Relaxed structures: P42/mnm MoO2(100) on P4/mmm TaRu(101)

5 cells of MoO2(100) on 5 of TaRu(101), with [012] along [12-1]; the film is strained by +4.2% and −0.1% in the plane and −2.6% along its normal. The learned potential PET-MAD placed the film on the substrate, for up to three pairs of terminations. DFT then relaxed up to 6 Å on each side of the interface, with the rest of the substrate held and the rest of the film rigid, and the same atoms of each slab alone.

The interface (25 Mo, 50 O, 30 Ru and 30 Ta atoms), relaxed in r2SCAN+rVV10:
135
Lattice="-6.0837 4.5458 0 -3.0418 -9.0917 0 0 0 38.4" pbc="T T F"
Ta -6.083 -6.053 6.928
Ta -3.041 -6.053 6.928
Ta -6.083 -1.507 6.928
Ta -3.041 -1.507 6.928
Ta -6.083 3.039 6.928
Ru -7.602 -3.776 7.139
Ru -4.56 -3.776 7.139
Ru -1.518 -3.776 7.139
Ru -4.56 0.77 7.139
Ru -1.518 0.77 7.139
Ta -3.042 -8.327 9.179
Ru -4.565 -6.051 9.192
Ta -6.084 -3.781 9.179
Ta -3.042 -3.781 9.179
Ru -7.606 -1.505 9.192
Ru -4.565 -1.505 9.192
Ru -1.523 -1.505 9.192
Ta -6.084 0.764 9.179
Ta -3.042 0.764 9.179
Ru -4.564 3.041 9.192
Ta -6.084 -6.106 11.458
Ta -3.042 -6.106 11.458
Ru -7.605 -3.833 11.458
Ru -4.563 -3.833 11.458
Ru -1.521 -3.833 11.458
Ta -6.084 -1.561 11.458
Ta -3.042 -1.56 11.458
Ru -4.563 0.712 11.458
Ru -1.521 0.712 11.458
Ta -6.084 2.985 11.458
Ru -4.553 -6.222 13.598
Ru -1.513 -1.677 13.584
Ru -4.559 2.933 13.563
Ta -6.032 -4.065 13.731
Ta -2.782 -4.133 13.746
Ta -6.025 0.407 13.739
Ta -3.2 -8.562 13.792
Ru -4.531 -1.989 13.817
Ta -3.207 0.489 13.754
Ru -7.589 -1.983 13.861
Ta -6.053 -6.683 15.821
Ta -5.984 2.376 15.842
Ru -7.6 -4.303 15.926
Ta -2.909 -2.086 15.892
Ta -3.077 -6.6 16.034
Ru -4.518 -4.341 15.989
Ta -6.065 -2.032 16.035
Ru -4.495 0.053 16.14
Ru -7.55 0.122 16.166
Ru -1.493 0.136 16.181
Ru -1.45 -2.123 18.013
Ru -4.554 2.424 17.955
Ru -7.576 -2.295 18.132
Ru -4.418 -2.206 18.067
Ru -4.501 -6.565 18.203
Ta -6.096 -4.415 18.239
Ta -9.052 -4.488 18.328
Ta -2.993 -4.352 18.447
Ta -3.072 0.225 18.436
Ta -6.008 0.077 18.524
O -1.522 -3.508 19.559
O -1.564 -0.613 19.609
O -2.566 1.813 19.846
O -6.75 -1.366 19.87
O -5.988 -4.239 20.118
Mo -5.06 -2.381 20.509
Mo -6.205 2.589 20.523
Mo -3.896 -7.917 20.69
Mo -4.495 -5.537 20.685
Mo -5.705 0.046 21.108
O -8.569 -4.714 21.529
O -3.755 -3.697 21.519
O -4.15 -1.021 21.61
O -3.029 -6.497 21.659
O -4.847 1.702 21.707
O -1.462 -1.984 21.962
O -6.338 -2.784 22.07
O -5.853 -5.604 22.211
O -7.225 -0.158 22.198
O -2.169 0.704 22.151
Mo -7.242 -4.306 22.997
Mo -2.438 -3.406 23.015
Mo -7.744 -1.89 23.126
Mo -2.783 -0.975 23.077
Mo -3.481 1.919 23.125
O -3.055 -5.1 24.06
O -8.597 -3.339 24.126
O -3.715 -2.389 24.13
O -4.239 0.344 24.081
O -4.826 3.056 24.104
O -5.822 -4.19 24.446
O -7.031 1.27 24.432
O -5.189 -6.958 24.476
O -6.419 -1.516 24.485
O -1.513 -0.615 24.463
Mo -3.846 -8.099 25.476
Mo -4.455 -5.372 25.476
Mo -5.063 -2.644 25.476
Mo -5.671 0.084 25.476
Mo -6.28 2.811 25.476
O -3.146 -6.529 26.561
O -8.621 -4.711 26.561
O -3.754 -3.802 26.561
O -4.362 -1.074 26.561
O -4.971 1.653 26.561
O -5.876 -5.609 26.829
O -6.485 -2.881 26.829
O -1.618 -1.972 26.829
O -7.093 -0.154 26.829
O -2.226 0.755 26.829
Mo -7.21 -4.458 27.83
Mo -2.343 -3.549 27.83
Mo -7.818 -1.731 27.83
Mo -2.951 -0.821 27.83
Mo -3.559 1.906 27.83
O -3.024 -5.119 28.997
O -8.5 -3.301 28.997
O -3.633 -2.392 28.997
O -4.241 0.336 28.997
O -4.85 3.063 28.997
O -5.227 -6.96 29.317
O -5.836 -4.233 29.317
O -6.444 -1.505 29.317
O -1.577 -0.596 29.317
O -7.052 1.222 29.317
Mo -3.814 -8.09 30.19
Mo -4.422 -5.362 30.19
Mo -5.03 -2.635 30.19
Mo -5.639 0.093 30.19
Mo -6.247 2.82 30.19
O -3.973 -6.692 31.492
O -4.581 -3.965 31.492
O -5.189 -1.237 31.492
O -0.322 -0.328 31.492
O -5.798 1.49 31.492

The strained slab of P42/mnm MoO2(100) alone (25 Mo and 50 O atoms), relaxed in r2SCAN+rVV10:
75
Lattice="-6.0837 4.5458 0 -3.0418 -9.0917 0 0 0 25.6" pbc="T T F"
O -4.195 -6.752 6.715
O -5.481 -1.362 6.78
O -6.147 1.476 6.774
O -1.074 -0.513 7.024
O -5.571 -4.142 7.147
Mo -4.482 -5.438 8.011
Mo -3.848 -8.035 8.121
Mo -5.616 0.123 8.106
Mo -5.194 -2.546 8.159
Mo -6.347 2.718 8.157
O -3.683 -3.768 8.829
O -2.991 -6.445 8.948
O -8.51 -4.73 8.895
O -4.802 1.699 8.937
O -4.217 -1 8.971
O -7.02 -0.123 9.303
O -5.747 -5.644 9.364
O -6.516 -2.835 9.441
O -1.626 -1.994 9.399
O -2.122 0.779 9.352
Mo -7.124 -4.57 10.453
Mo -2.295 -3.678 10.456
Mo -7.837 -1.558 10.471
Mo -2.938 -0.7 10.485
Mo -3.529 1.956 10.502
O -8.493 -3.295 11.404
O -3.636 -2.391 11.42
O -3.111 -5.12 11.515
O -4.282 0.361 11.499
O -4.892 3.05 11.501
O -5.188 -6.936 11.827
O -5.792 -4.215 11.783
O -6.415 -1.451 11.806
O -1.543 -0.554 11.791
O -7.015 1.232 11.784
Mo -3.858 -8.072 12.851
Mo -4.467 -5.344 12.851
Mo -5.075 -2.617 12.851
Mo -5.683 0.111 12.851
Mo -6.292 2.838 12.851
O -3.158 -6.502 13.936
O -8.633 -4.684 13.936
O -3.766 -3.775 13.936
O -4.374 -1.047 13.936
O -4.983 1.681 13.936
O -5.888 -5.581 14.204
O -6.497 -2.854 14.204
O -1.63 -1.945 14.204
O -7.105 -0.126 14.204
O -2.238 0.783 14.204
Mo -7.222 -4.431 15.205
Mo -2.355 -3.522 15.205
Mo -7.83 -1.703 15.205
Mo -2.963 -0.794 15.205
Mo -3.571 1.933 15.205
O -3.036 -5.092 16.372
O -8.512 -3.273 16.372
O -3.645 -2.364 16.372
O -4.253 0.363 16.372
O -4.862 3.091 16.372
O -5.239 -6.933 16.692
O -5.848 -4.205 16.692
O -6.456 -1.478 16.692
O -1.589 -0.569 16.692
O -7.064 1.25 16.692
Mo -3.826 -8.062 17.566
Mo -4.434 -5.335 17.566
Mo -5.043 -2.607 17.566
Mo -5.651 0.12 17.566
Mo -6.259 2.848 17.566
O -3.985 -6.665 18.868
O -4.593 -3.937 18.868
O -5.201 -1.21 18.868
O -0.334 -0.301 18.868
O -5.81 1.518 18.868
